Relaxed structures from a DFT study of a free-standing (100) film of 6 cation layers cut from polar orthorhombic (Pca21) Hf0.5Zr0.5O2; polar axis c, Hf and Zr in alternate planes, at +3% biaxial strain, bare

They can include metastable forms, forms that only their symmetry keeps from distorting, and reference structures, such as a clean host or a free molecule. Many lattices were held, and may come from another functional. Learned potentials proposed many of the starting structures, and made any amorphous part.

A bulk crystal (Hf0.5Zr0.5O2), relaxed in r2SCAN+rVV10 with the lattice of the film's plane held:
{"group": "Pc", "cell": {"a": 5.213, "b": 5.19, "c": 5.144, "beta": 90.37}, "sites": [["Hf", "2a", 0.248, 0.2668, 0.5317], ["O", "2a", 0.0035, 0.4657, 0.2332], ["O", "2a", 0.1004, 0.0623, 0.8583], ["O", "2a", 0.4994, 0.4663, 0.2709], ["O", "2a", 0.5978, 0.068, 0.6333], ["Zr", "2a", 0.749, 0.2631, 0.9726]]}

A film (6 Hf, 24 O and 6 Zr atoms), relaxed in r2SCAN+rVV10:
36
Lattice="5.1898 0 0 0 5.2133 0 0 0 28.9" pbc="T T F"
O 2.024 3.103 6.994
O 4.667 0.538 7.067
Hf 3.267 1.856 7.875
Zr 0.73 4.478 7.902
O 4.716 3.025 8.636
O 2.263 0.319 8.819
O 2.444 2.664 9.647
O 5.111 0.088 9.789
Zr 3.944 3.749 10.537
Hf 1.438 1.149 10.687
O 0.282 2.742 11.365
O 2.742 5.055 11.665
O 2.761 2.407 12.111
O 0.253 0.176 12.394
Zr 1.379 3.685 13.051
Hf 3.856 1.083 13.325
O 4.888 2.846 13.929
O 2.491 5.007 14.325
O 2.42 2.393 14.61
O 4.936 0.287 15.032
Zr 3.843 3.665 15.611
Hf 1.397 1.113 15.933
O 0.387 2.898 16.506
O 2.76 5.019 16.955
O 2.892 2.395 17.101
O 0.304 0.296 17.655
Zr 1.445 3.746 18.131
Hf 3.801 1.02 18.597
O 5.022 2.71 19.25
O 2.432 2.465 19.466
O 2.392 5.036 19.601
O 4.764 0.311 20.38
Hf 1.102 1.682 20.817
Zr 3.734 3.585 20.829
O 0.121 3.027 21.805
O 2.66 2.311 21.906

A film (6 Hf, 24 O and 6 Zr atoms), relaxed in r2SCAN+rVV10:
36
Lattice="5.1898 0 0 0 5.2133 0 0 0 29.1" pbc="T T F"
O 4.887 1.191 6.987
O 2.263 3.552 7.304
Zr 0.981 5.147 7.852
Hf 3.633 2.364 8.129
O 4.872 3.879 8.602
O 2.52 0.769 9.011
O 0.001 1.078 9.552
O 2.879 3.098 10.022
Zr 4.056 4.777 10.435
Hf 1.468 1.869 10.804
O 0.289 3.524 11.19
O 2.549 0.288 11.744
O 5.095 0.695 12.113
O 2.192 2.637 12.661
Zr 1.011 4.322 13.038
Hf 3.607 1.395 13.442
O 4.766 3.078 13.793
O 2.507 5.041 14.388
O 5.149 0.25 14.716
O 2.872 2.184 15.277
Zr 4.05 3.861 15.654
Hf 1.465 0.933 16.055
O 0.29 2.615 16.42
O 2.576 4.601 16.987
O 5.122 5.003 17.364
O 2.216 1.745 17.875
Zr 1.003 3.382 18.295
Hf 3.609 0.494 18.655
O 4.788 2.146 19.081
O 2.454 4.23 19.542
O 5.117 4.507 20.098
O 2.777 1.393 20.467
Zr 4.024 2.888 21.016
Hf 1.483 0.112 21.194
O 0.213 1.667 21.798
O 2.714 4.068 22.113
